Relaxed point defects in Ge3As2Te6 (R-3m)

Each is one defect in a periodic cell, named by the atoms that it adds and removes. Nearby atoms may have rearranged, and its site needn't be the most stable one. Unless it was free, the lattice is the bulk crystal's, which may come from another functional.

Te in place of one As atom (As13Ge21Te43, charge +1), loosely relaxed in r2SCAN+rVV10:
77
Lattice="-8.2608 -7.1541 0 2.0652 -10.7311 0 -4.1304 -2.3847 20.1819" pbc="T T T"
Te -4.13 -11.936 1.748
Te -6.197 -15.5 1.758
Te 0.004 -11.922 1.752
Te -6.197 -8.348 1.751
Te -2.062 -8.348 1.756
Te -4.134 -4.766 1.768
Te -0.006 -4.763 1.751
Ge -6.246 -13.154 3.487
Ge -2.062 -13.16 3.516
Ge -8.239 -9.554 3.467
Ge -4.134 -9.608 3.475
Ge -0.009 -9.571 3.53
Ge -6.2 -5.988 3.509
Ge -2.075 -5.999 3.513
Te -4.176 -14.285 5.205
Te -6.194 -10.743 5.249
Te -8.266 -7.167 5.249
Te -4.124 -7.229 5.205
Te 0.004 -7.167 5.244
Te -2.025 -3.576 5.227
Te -2.059 -10.741 5.252
As -6.238 -15.566 7.084
As -8.231 -11.988 7.12
As -4.153 -11.928 7.103
As -0.011 -11.944 7.087
As -6.251 -8.429 7.095
As -2.069 -8.426 7.1
Te -4.138 -4.812 7.056
Te -8.237 -16.731 8.653
Te -6.152 -13.128 8.663
Te -8.23 -9.573 8.665
Te -4.107 -9.556 8.663
Te -2.031 -12.999 8.762
Te -6.287 -6.042 8.752
Te -1.907 -6.046 8.777
Te -8.276 -14.29 11.513
Te -4.162 -14.284 11.522
Te -6.219 -10.7 11.521
Te -2.098 -10.691 11.532
Te -8.303 -7.131 11.541
Te -4.164 -7.125 11.517
Te -2.099 -3.539 11.521
As -6.145 -15.459 13.082
As -8.228 -11.861 13.058
As -4.11 -11.875 13.07
As -10.317 -8.296 13.08
As -6.168 -8.295 13.07
As -2.03 -8.273 13.066
As -4.109 -4.718 13.06
Te -10.334 -13.091 14.943
Te -6.199 -13.096 14.941
Te -2.08 -13.098 14.948
Te -8.271 -9.522 14.942
Te -4.134 -9.521 14.945
Te -6.196 -5.947 14.943
Te -8.27 -16.673 14.952
Ge -8.246 -14.268 16.619
Ge -4.124 -14.267 16.628
Ge -10.307 -10.688 16.621
Ge -6.175 -10.688 16.62
Ge -2.048 -10.7 16.626
Ge -8.244 -7.114 16.629
Ge -4.094 -7.119 16.624
Te -10.328 -15.492 18.435
Te -6.206 -15.495 18.44
Te -8.27 -11.911 18.446
Te -4.144 -11.92 18.439
Te -10.326 -8.343 18.436
Te -6.194 -8.34 18.441
Te -4.142 -4.765 18.442
Ge -10.321 -13.115 20.142
Ge -8.226 -9.529 20.146
Ge -8.26 -16.71 20.159
Ge -6.196 -13.114 20.159
Ge -4.12 -9.541 20.151
Ge -6.2 -5.945 20.153
Ge -4.133 -2.391 20.153

As in place of one Te atom (As15Ge21Te41, charge -1), relaxed in r2SCAN+rVV10:
77
Lattice="-8.2608 -7.1541 0 2.0652 -10.7311 0 -4.1304 -2.3847 20.1819" pbc="T T T"
Te -6.212 -15.515 1.79
Te -4.148 -11.931 1.787
Te -0.013 -11.928 1.789
Te -6.209 -8.364 1.791
Te -2.082 -8.354 1.791
Te -4.134 -4.778 1.798
Te -0.012 -4.777 1.786
Ge -6.199 -13.159 3.531
Ge -2.07 -13.146 3.532
Ge -8.263 -9.567 3.534
Ge -4.131 -9.572 3.521
Ge 0.009 -9.568 3.513
Ge -6.195 -5.999 3.533
Ge -2.061 -5.997 3.526
Te -4.13 -14.325 5.273
Te -6.208 -10.753 5.278
Te -2.072 -10.748 5.282
Te -8.268 -7.169 5.269
Te -4.132 -7.17 5.291
Te -0.002 -7.168 5.293
Te -2.081 -3.602 5.283
As -6.211 -15.546 7.11
As -8.272 -11.96 7.113
As -4.135 -11.963 7.095
As -0.014 -11.972 7.094
As -6.202 -8.394 7.107
As -2.067 -8.391 7.114
As -4.144 -4.823 7.117
Te -8.221 -16.74 8.677
Te -6.173 -13.147 8.68
Te -2.042 -13.132 8.676
Te -4.112 -9.572 8.677
Te -8.243 -9.546 8.684
Te -6.191 -5.998 8.69
Te -2.046 -5.988 8.682
Te -8.312 -14.33 11.497
Te -4.172 -14.319 11.482
Te -6.267 -10.686 11.476
Te -2.081 -10.684 11.506
Te -4.216 -7.11 11.478
Te -2.075 -3.528 11.501
As -8.271 -7.107 11.583
As -6.172 -15.645 12.932
As -6.325 -8.181 12.912
As -8.218 -11.871 13.031
As -4.099 -11.862 13.02
As -2.055 -8.288 13.043
As -10.117 -8.172 12.964
As -4.089 -4.676 13.024
Te -8.275 -16.67 14.947
Te -10.343 -13.095 14.944
Te -2.092 -13.099 14.948
Te -6.215 -5.956 14.936
Te -6.203 -13.088 14.951
Te -8.276 -9.523 14.952
Te -4.146 -9.535 14.955
Ge -8.213 -14.247 16.593
Ge -4.076 -14.243 16.566
Ge -10.306 -10.678 16.614
Ge -6.17 -10.733 16.57
Ge -2.092 -10.671 16.574
Ge -8.226 -7.113 16.636
Ge -4.112 -7.134 16.603
Te -10.34 -15.506 18.466
Te -6.225 -15.502 18.473
Te -8.279 -11.923 18.464
Te -4.146 -11.931 18.466
Te -10.342 -8.352 18.466
Te -6.211 -8.344 18.467
Te -4.153 -4.773 18.462
Ge -8.226 -16.678 20.139
Ge -10.314 -13.107 20.152
Ge -6.179 -13.105 20.165
Ge -8.265 -9.521 20.151
Ge -4.101 -9.531 20.159
Ge -6.185 -5.978 20.158
Ge -4.128 -2.391 20.154

Ge in place of one Te atom (As14Ge22Te41, charge -2), relaxed in r2SCAN+rVV10:
77
Lattice="-8.2608 -7.1541 0 2.0652 -10.7311 0 -4.1304 -2.3847 20.1819" pbc="T T T"
Te -6.258 -15.589 1.817
Te -4.207 -12.011 1.814
Te -0.073 -12.003 1.832
Te -6.271 -8.435 1.816
Te -2.136 -8.418 1.819
Te -4.202 -4.843 1.823
Te -0.068 -4.848 1.814
Ge -6.145 -13.087 3.54
Ge -4.087 -9.507 3.526
Ge 0.063 -9.505 3.546
Ge -2.014 -5.917 3.539
Ge -2.01 -13.079 3.55
Ge -8.214 -9.501 3.552
Ge -6.13 -5.939 3.569
Te -4.179 -14.372 5.314
Te -6.241 -10.792 5.317
Te -2.11 -10.783 5.307
Te -8.307 -7.217 5.302
Te -4.17 -7.224 5.322
Te -0.043 -7.202 5.326
Te -2.113 -3.638 5.316
As -6.091 -15.421 7.142
As 0.095 -11.865 7.146
As -4.019 -11.823 7.119
As -6.079 -8.267 7.13
As -8.176 -11.837 7.161
As -1.913 -8.274 7.16
As -4.054 -4.711 7.151
Te -6.207 -13.169 8.728
Te -2.063 -13.159 8.709
Te -4.135 -9.59 8.726
Te -6.19 -6.008 8.742
Te -2.055 -6.006 8.717
Te -8.225 -16.773 8.76
Te -8.282 -9.537 8.761
Ge -8.339 -7.175 11.268
Te -8.336 -14.365 11.448
Te -4.225 -14.351 11.403
Te -4.249 -7.168 11.399
Te -2.086 -10.755 11.493
Te -6.301 -10.714 11.452
Te -2.125 -3.549 11.491
As -6.184 -15.688 12.692
As -6.345 -8.18 12.708
As -10.145 -8.172 12.873
As -4.024 -11.81 13.047
As -2.028 -8.226 13.01
As -4.092 -4.593 13.008
As -8.183 -11.778 13.072
Te -8.298 -16.714 14.939
Te -10.401 -13.149 14.925
Te -2.11 -13.148 14.923
Te -4.175 -9.581 14.942
Te -6.243 -13.138 14.968
Te -8.294 -9.566 14.955
Te -6.261 -5.994 14.955
Ge -4.068 -14.273 16.546
Ge -6.139 -10.747 16.548
Ge -2.061 -10.615 16.532
Ge -4.137 -7.093 16.542
Ge -8.195 -14.234 16.576
Ge -10.241 -10.651 16.617
Ge -8.203 -7.043 16.617
Te -10.383 -15.573 18.478
Te -6.273 -15.55 18.472
Te -8.325 -11.985 18.477
Te -4.186 -11.991 18.495
Te -10.396 -8.423 18.481
Te -6.26 -8.4 18.496
Te -4.205 -4.852 18.468
Ge -8.229 -16.646 20.136
Ge -12.348 -9.51 20.148
Ge -4.076 -9.503 20.147
Ge -10.281 -13.073 20.152
Ge -6.125 -13.047 20.174
Ge -8.23 -9.472 20.151
Ge -6.143 -5.956 20.152

As in place of one Ge atom (As33Ge47Te96, charge +1), relaxed in r2SCAN+rVV10:
176
Lattice="-16.5216 0 0 -8.2608 -14.3081 0 -8.2608 4.7694 20.1819" pbc="T T T"
Ge -20.68 -14.252 0.02
Ge -12.452 -14.266 0.05
Ge -16.557 -14.239 -0.002
Ge -10.359 -3.504 0.004
Ge -6.242 -3.522 0.014
Te -8.221 -12.031 1.735
Te -18.542 -8.462 1.743
Te -14.416 -8.457 1.747
Te -10.28 -8.456 1.74
Te -6.148 -8.464 1.738
Te -16.478 -4.877 1.746
Te -12.352 -4.878 1.75
Te -8.214 -4.878 1.737
Te -4.073 -4.875 1.734
Te -1.998 -1.292 1.726
Te -20.612 -12.043 1.757
Te -16.486 -12.04 1.755
Te -12.353 -12.038 1.757
Te -14.426 -1.301 1.752
Te -10.29 -1.308 1.757
Te -6.156 -1.309 1.754
Ge -22.757 -13.082 3.524
Ge -18.664 -13.063 3.512
Ge -14.552 -13.064 3.528
Ge -10.434 -13.074 3.524
Ge -20.731 -9.488 3.495
Ge -16.609 -9.488 3.516
Ge -12.503 -9.492 3.534
Ge -8.361 -9.455 3.519
Ge -18.67 -5.913 3.514
Ge -14.555 -5.906 3.534
Ge -10.443 -5.92 3.547
Ge -6.277 -5.904 3.497
Ge -16.598 -2.341 3.541
Ge -12.494 -2.327 3.534
Ge -4.242 -2.33 3.537
Ge -8.38 -2.344 3.56
Te -22.71 -10.821 5.213
Te -18.578 -10.818 5.217
Te -14.451 -10.815 5.221
Te -10.317 -10.818 5.211
Te -20.644 -7.24 5.206
Te -16.516 -7.24 5.221
Te -12.387 -7.239 5.217
Te -8.247 -7.239 5.2
Te -18.579 -3.663 5.224
Te -14.454 -3.662 5.23
Te -10.327 -3.665 5.226
Te -6.18 -3.663 5.205
Te -16.513 -0.087 5.232
Te -12.388 -0.089 5.226
Te -8.258 -0.089 5.232
Te -4.123 -0.087 5.221
As -12.548 -11.853 7.08
As -24.939 -11.848 7.07
As -20.83 -11.84 7.063
As -16.704 -11.85 7.083
As -22.866 -8.28 7.082
As -18.762 -8.268 7.06
As -14.642 -8.282 7.095
As -10.49 -8.289 7.072
As -20.802 -4.701 7.083
As -16.696 -4.691 7.078
As -12.566 -4.712 7.12
As -8.432 -4.694 7.085
As -18.721 -1.121 7.085
As -14.621 -1.106 7.074
As -10.477 -1.12 7.116
As -6.341 -1.112 7.084
Te -24.783 -9.607 8.615
Te -20.661 -9.604 8.619
Te -16.53 -9.61 8.634
Te -12.387 -9.612 8.623
Te -22.717 -6.04 8.622
Te -18.599 -6.031 8.617
Te -14.463 -6.044 8.648
Te -10.33 -6.038 8.618
Te -20.652 -2.463 8.627
Te -16.531 -2.454 8.63
Te -12.393 -2.464 8.649
Te -8.259 -2.46 8.627
Te -18.58 1.124 8.625
Te -14.46 1.133 8.625
Te -10.325 1.123 8.645
Te -6.188 1.122 8.629
Te -20.584 -0.041 11.535
Te -16.461 -0.033 11.543
Te -12.334 -0.037 11.539
Te -8.199 -0.043 11.534
Te -26.788 -10.761 11.563
Te -22.659 -10.759 11.561
Te -18.534 -10.761 11.558
Te -14.397 -10.759 11.552
Te -24.726 -7.201 11.56
Te -20.605 -7.196 11.564
Te -16.472 -7.2 11.559
Te -12.329 -7.199 11.561
Te -22.658 -3.621 11.557
Te -18.535 -3.626 11.554
Te -14.405 -3.624 11.551
Te -10.272 -3.623 11.554
As -26.81 -8.168 13.098
As -22.685 -8.17 13.09
As -18.554 -8.161 13.102
As -14.425 -8.172 13.093
As -24.743 -4.564 13.086
As -20.602 -4.586 13.096
As -16.484 -4.583 13.087
As -12.367 -4.586 13.091
As -22.662 -0.997 13.062
As -18.535 -0.987 13.078
As -14.411 -0.982 13.087
As -10.285 -1.005 13.06
As -20.61 2.594 13.096
As -16.48 2.591 13.105
As -12.352 2.597 13.103
As -8.221 2.592 13.097
Te -28.854 -9.594 14.975
Te -24.72 -9.597 14.986
Te -20.589 -9.596 14.983
Te -16.462 -9.593 14.969
Te -26.789 -6.021 14.99
Te -22.666 -6.02 14.991
Te -18.527 -6.019 14.985
Te -14.399 -6.019 14.977
Te -24.716 -2.436 14.971
Te -20.589 -2.436 14.974
Te -16.46 -2.436 14.972
Te -12.328 -2.438 14.969
Te -22.655 1.142 14.968
Te -18.527 1.138 14.969
Te -14.394 1.139 14.972
Te -10.262 1.141 14.971
Ge -28.877 -7.017 16.636
Ge -20.653 -7.01 16.645
Ge -14.425 -3.453 16.64
Ge -26.808 -3.444 16.63
Ge -22.675 -3.443 16.633
Ge -18.547 -3.446 16.642
Ge -24.756 0.129 16.641
Ge -20.626 0.123 16.644
Ge -22.699 3.678 16.645
Ge -24.767 -7.043 16.676
Ge -16.493 -7.033 16.658
Ge -16.494 0.119 16.65
Ge -12.369 0.114 16.657
Ge -18.562 3.685 16.66
Ge -14.434 3.687 16.676
Ge -10.309 3.651 16.651
Te -28.85 -4.871 18.448
Te -26.786 -1.29 18.445
Te -14.395 -1.292 18.445
Te -24.723 2.29 18.447
Te -12.328 2.282 18.446
Te -30.942 -8.459 18.477
Te -26.805 -8.459 18.464
Te -22.66 -8.458 18.468
Te -18.538 -8.447 18.468
Te -24.728 -4.873 18.463
Te -20.602 -4.873 18.46
Te -16.465 -4.87 18.451
Te -22.662 -1.289 18.453
Te -18.531 -1.291 18.453
Te -20.598 2.283 18.455
Te -16.465 2.281 18.457
Ge -14.448 -5.874 20.141
As -16.6 -9.36 20.166
Ge -26.845 -5.881 20.158
Ge -22.732 -5.88 20.175
Ge -18.61 -5.881 20.17
Ge -24.8 -2.3 20.171
Ge -20.681 -2.297 20.175
Ge -16.554 -2.31 20.175
Ge -12.407 -2.301 20.17
Ge -22.74 1.269 20.178
Ge -10.34 1.267 20.164

Te in place of one Ge atom (As32Ge47Te97, charge +2), relaxed in r2SCAN+rVV10:
176
Lattice="-16.5216 0 0 -8.2608 -14.3081 0 -8.2608 4.7694 20.1819" pbc="T T T"
Ge -16.522 -14.302 0.001
Ge -12.451 -14.296 0.01
Te -8.265 -14.296 0.004
Ge -18.581 -10.719 0
Ge -12.392 -7.144 0.001
Ge -8.259 -7.136 0.002
Ge -4.131 -7.146 0
Ge -18.612 -3.62 0.01
Ge -14.445 -3.594 0.002
Ge -10.322 -3.576 0.006
Te -20.659 -11.935 1.739
Te -16.529 -11.936 1.737
Te -12.396 -11.933 1.738
Te -18.593 -8.358 1.735
Te -14.462 -8.357 1.734
Te -10.329 -8.353 1.742
Te -6.197 -8.351 1.738
Te -16.525 -4.781 1.734
Te -12.393 -4.778 1.74
Te -8.264 -4.775 1.737
Te -4.133 -4.775 1.738
Te -10.326 -1.203 1.737
Te -6.196 -1.202 1.739
Te -8.263 -11.847 1.806
Te -14.396 -1.24 1.798
Te -2.122 -1.232 1.769
Ge -22.791 -13.181 3.542
Ge -18.67 -13.197 3.493
Ge -14.549 -13.191 3.509
Ge -10.431 -13.179 3.53
Ge -20.745 -9.605 3.497
Ge -16.614 -9.616 3.512
Ge -12.495 -9.607 3.513
Ge -18.681 -6.042 3.52
Ge -14.55 -6.05 3.521
Ge -10.417 -6.038 3.534
Ge -6.296 -6.039 3.544
Ge -16.611 -2.478 3.532
Ge -8.356 -2.474 3.542
Ge -8.376 -9.551 3.586
Ge -12.441 -2.513 3.583
Ge -4.276 -2.497 3.578
Te -22.75 -10.756 5.213
Te -18.618 -10.764 5.212
Te -14.491 -10.764 5.21
Te -10.361 -10.756 5.215
Te -20.687 -7.185 5.203
Te -16.556 -7.188 5.207
Te -12.424 -7.186 5.209
Te -8.294 -7.169 5.223
Te -18.625 -3.614 5.212
Te -14.485 -3.614 5.214
Te -10.344 -3.619 5.222
Te -6.245 -3.62 5.217
Te -16.553 -0.033 5.214
Te -12.419 -0.035 5.214
Te -8.294 -0.034 5.205
Te -4.169 -0.034 5.214
As -16.673 -12.03 7.045
As -12.546 -12.05 7.082
As -24.915 -12.043 7.066
As -20.791 -12.046 7.066
As -22.836 -8.48 7.092
As -18.721 -8.484 7.052
As -14.606 -8.472 7.06
As -10.481 -8.483 7.09
As -20.764 -4.889 7.09
As -16.67 -4.892 7.085
As -12.555 -4.884 7.09
As -18.709 -1.296 7.071
As -14.594 -1.293 7.07
As -10.465 -1.283 7.088
As -6.328 -1.285 7.088
As -8.4 -4.886 7.167
Te -24.824 -9.587 8.605
Te -20.693 -9.584 8.599
Te -16.577 -9.584 8.59
Te -12.447 -9.582 8.607
Te -22.746 -6.003 8.622
Te -18.636 -6.001 8.608
Te -14.512 -6.006 8.605
Te -10.388 -6.011 8.627
Te -20.695 -2.425 8.596
Te -16.566 -2.42 8.598
Te -12.439 -2.417 8.602
Te -8.301 -2.411 8.622
Te -18.63 1.15 8.6
Te -6.245 1.147 8.608
Te -14.5 1.152 8.601
Te -10.374 1.157 8.596
Te -26.793 -10.685 11.576
Te -22.668 -10.694 11.587
Te -18.54 -10.69 11.583
Te -14.409 -10.689 11.585
Te -24.74 -7.128 11.563
Te -20.602 -7.122 11.581
Te -16.473 -7.119 11.583
Te -12.344 -7.115 11.586
Te -22.654 -3.529 11.558
Te -18.529 -3.534 11.578
Te -14.404 -3.538 11.575
Te -10.293 -3.535 11.56
Te -20.59 0.043 11.576
Te -16.462 0.047 11.591
Te -12.347 0.045 11.584
Te -8.215 0.048 11.577
As -24.647 -4.633 13.02
As -26.718 -8.232 13.095
As -22.581 -8.231 13.095
As -18.451 -8.224 13.111
As -14.333 -8.221 13.111
As -20.491 -4.632 13.094
As -16.376 -4.627 13.098
As -12.28 -4.628 13.092
As -22.564 -1.037 13.09
As -18.437 -1.045 13.12
As -14.324 -1.031 13.128
As -10.209 -1.035 13.09
As -20.499 2.532 13.102
As -16.372 2.516 13.136
As -12.257 2.531 13.118
As -8.129 2.526 13.116
Te -28.872 -9.507 14.971
Te -24.746 -9.506 14.98
Te -20.621 -9.504 14.972
Te -16.487 -9.508 14.971
Te -26.795 -5.921 14.968
Te -22.697 -5.921 14.963
Te -18.555 -5.926 14.973
Te -14.416 -5.927 14.973
Te -24.745 -2.369 14.961
Te -20.616 -2.355 14.975
Te -16.483 -2.352 14.977
Te -12.353 -2.355 14.98
Te -22.678 1.216 14.969
Te -18.549 1.223 14.974
Te -14.422 1.223 14.974
Te -10.29 1.216 14.972
Ge -28.772 -7.026 16.609
Ge -24.69 -7.046 16.642
Ge -20.604 -7.004 16.604
Ge -26.746 -3.48 16.635
Ge -22.627 -3.479 16.649
Ge -24.669 0.033 16.598
Ge -10.251 3.659 16.642
Ge -16.431 -7.044 16.652
Ge -18.493 -3.472 16.659
Ge -14.362 -3.48 16.66
Ge -20.55 0.086 16.671
Ge -16.431 0.092 16.671
Ge -12.298 0.086 16.684
Ge -22.614 3.655 16.654
Ge -18.493 3.668 16.67
Ge -14.373 3.673 16.689
Te -30.918 -8.313 18.415
Te -26.845 -8.343 18.446
Te -22.716 -8.342 18.449
Te -18.649 -8.301 18.387
Te -28.906 -4.768 18.446
Te -24.777 -4.767 18.448
Te -20.647 -4.764 18.446
Te -26.843 -1.194 18.447
Te -22.711 -1.19 18.444
Te -14.448 -1.186 18.449
Te -24.778 2.309 18.383
Te -20.646 2.389 18.447
Te -16.513 2.391 18.448
Te -12.382 2.39 18.447
Te -16.516 -4.762 18.451
Te -18.58 -1.186 18.451
Ge -28.857 -9.532 20.177
Ge -22.723 -5.946 20.176
Ge -18.597 -5.922 20.178
Ge -14.43 -5.902 20.168
Ge -24.784 -2.381 20.179
Ge -14.458 1.196 20.18

Ge in place of one As atom (As31Ge49Te96, charge -1), relaxed in r2SCAN+rVV10:
176
Lattice="-16.5216 0 0 -8.2608 -14.3081 0 -8.2608 4.7694 20.1819" pbc="T T T"
Ge -18.631 -10.793 0.007
Ge -14.496 -10.793 0.015
Ge -10.356 -10.804 0.019
Ge -6.248 -10.794 0.028
Ge -16.565 -7.211 0.008
Ge -12.436 -7.206 0.02
Ge -8.306 -7.218 0.008
Ge -4.177 -7.205 0.021
Ge -18.628 -3.621 0.041
Ge -14.501 -3.628 0.017
Ge -10.37 -3.642 0.024
Ge -6.232 -3.643 0.023
Ge -12.432 -0.075 0.027
Ge -8.295 -0.069 0.03
Ge -4.151 -0.075 0.037
Ge -16.555 -0.051 0.064
Te -20.569 -11.84 1.722
Te -16.44 -11.835 1.729
Te -12.311 -11.839 1.73
Te -8.183 -11.844 1.714
Te -18.501 -8.257 1.731
Te -14.375 -8.257 1.735
Te -10.245 -8.263 1.728
Te -6.113 -8.271 1.724
Te -16.437 -4.684 1.737
Te -12.309 -4.686 1.732
Te -8.176 -4.689 1.741
Te -4.044 -4.682 1.742
Te -14.38 -1.11 1.719
Te -10.251 -1.111 1.728
Te -6.111 -1.11 1.738
Te -1.988 -1.104 1.737
Ge -18.654 -13.211 3.548
Ge -14.516 -13.208 3.542
Ge -20.728 -9.629 3.533
Ge -16.585 -9.62 3.542
Ge -12.444 -9.627 3.54
Ge -18.653 -6.045 3.543
Ge -14.516 -6.043 3.549
Ge -10.381 -6.047 3.55
Ge -22.779 -13.192 3.552
Ge -10.388 -13.173 3.575
Ge -8.326 -9.584 3.586
Ge -6.276 -6.052 3.562
Ge -16.561 -2.482 3.571
Ge -12.431 -2.472 3.589
Ge -8.317 -2.487 3.566
Ge -4.188 -2.471 3.583
Te -22.666 -10.682 5.212
Te -18.537 -10.684 5.216
Te -14.4 -10.682 5.217
Te -10.274 -10.672 5.225
Te -20.602 -7.11 5.226
Te -16.466 -7.104 5.224
Te -12.331 -7.101 5.233
Te -8.21 -7.115 5.205
Te -18.53 -3.527 5.227
Te -14.407 -3.526 5.227
Te -10.282 -3.521 5.215
Te -6.146 -3.534 5.227
Te -8.207 0.045 5.218
Te -16.467 0.056 5.23
Te -12.347 0.05 5.212
Te -4.075 0.055 5.224
As -24.862 -12.04 7.101
As -20.736 -12.026 7.119
As -16.603 -12.048 7.096
As -12.461 -12.029 7.119
As -18.665 -8.479 7.103
As -14.534 -8.478 7.098
As -22.807 -8.425 7.13
As -20.723 -4.92 7.121
As -16.573 -4.911 7.126
Ge -8.282 -4.818 7.122
As -18.667 -1.325 7.111
As -14.524 -1.326 7.114
As -10.389 -1.316 7.124
As -6.273 -1.312 7.128
As -10.403 -8.405 7.167
As -12.415 -4.931 7.154
Te -20.607 -9.505 8.64
Te -16.471 -9.506 8.638
Te -18.529 -5.93 8.642
Te -20.61 -2.351 8.646
Te -16.469 -2.351 8.646
Te -18.537 1.237 8.64
Te -14.412 1.236 8.645
Te -10.282 1.237 8.636
Te -6.144 1.238 8.636
Te -24.736 -9.477 8.662
Te -12.351 -9.503 8.65
Te -22.644 -5.943 8.665
Te -14.41 -5.929 8.651
Te -10.307 -5.941 8.661
Te -12.331 -2.347 8.652
Te -8.216 -2.317 8.671
Te -26.841 -10.701 11.549
Te -22.711 -10.7 11.544
Te -18.573 -10.701 11.545
Te -24.78 -7.12 11.539
Te -22.707 -3.552 11.545
Te -18.581 -3.554 11.546
Te -14.451 -3.554 11.542
Te -10.321 -3.56 11.535
Te -20.645 0.032 11.544
Te -16.517 0.03 11.543
Te -12.383 0.029 11.542
Te -8.251 0.039 11.546
Te -14.444 -10.703 11.554
Te -20.623 -7.137 11.553
Te -16.508 -7.129 11.55
Te -12.413 -7.144 11.573
As -26.974 -8.45 13.127
As -22.84 -8.44 13.106
As -18.709 -8.447 13.115
As -14.559 -8.44 13.109
As -24.907 -4.869 13.113
As -20.769 -4.875 13.116
As -16.649 -4.874 13.114
As -12.526 -4.877 13.124
As -22.849 -1.293 13.109
As -18.717 -1.296 13.105
As -14.585 -1.297 13.101
As -10.452 -1.304 13.099
As -20.784 2.281 13.118
As -16.651 2.287 13.105
As -12.523 2.283 13.113
As -8.394 2.287 13.113
Te -24.747 -9.491 14.949
Te -20.62 -9.493 14.949
Te -26.813 -5.909 14.949
Te -22.683 -5.913 14.942
Te -18.555 -5.913 14.945
Te -24.75 -2.335 14.945
Te -20.623 -2.34 14.94
Te -16.49 -2.337 14.941
Te -12.359 -2.335 14.94
Te -14.424 1.239 14.948
Te -10.296 1.237 14.947
Te -28.881 -9.496 14.962
Te -16.49 -9.501 14.963
Te -14.432 -5.914 14.955
Te -22.685 1.235 14.952
Te -18.551 1.238 14.952
Ge -28.964 -7.216 16.682
Ge -24.828 -7.218 16.666
Ge -20.696 -7.22 16.676
Ge -16.576 -7.238 16.67
Ge -26.901 -3.63 16.668
Ge -22.767 -3.641 16.662
Ge -18.644 -3.64 16.666
Ge -14.511 -3.638 16.666
Ge -20.714 -0.064 16.659
Ge -16.58 -0.067 16.663
Ge -12.442 -0.062 16.667
Ge -24.84 -0.05 16.671
Ge -22.789 3.521 16.682
Ge -18.634 3.509 16.673
Ge -14.501 3.514 16.674
Ge -10.373 3.514 16.667
Te -30.911 -8.27 18.411
Te -26.771 -8.262 18.421
Te -22.645 -8.264 18.421
Te -18.519 -8.267 18.418
Te -28.84 -4.678 18.419
Te -24.709 -4.682 18.418
Te -20.577 -4.682 18.417
Te -16.452 -4.686 18.418
Te -26.775 -1.103 18.427
Te -22.64 -1.108 18.418
Te -18.512 -1.113 18.422
Te -14.379 -1.106 18.426
Te -24.711 2.465 18.424
Te -20.574 2.46 18.428
Te -16.441 2.466 18.427
Te -12.321 2.462 18.428
